Relaxed crystal structures

Zr3NbO (P4/mbm), relaxed in r2SCAN:
{"group": "P4/mbm", "cell": {"a": 6.217, "c": 4.641}, "sites": [["O", "2a", 0, 0, 0], ["Zr", "2b", 0, 0, 0.5], ["Zr", "4g", 0.2046, 0.7046, 0], ["Nb", "2c", 0, 0.5, 0.5]]}
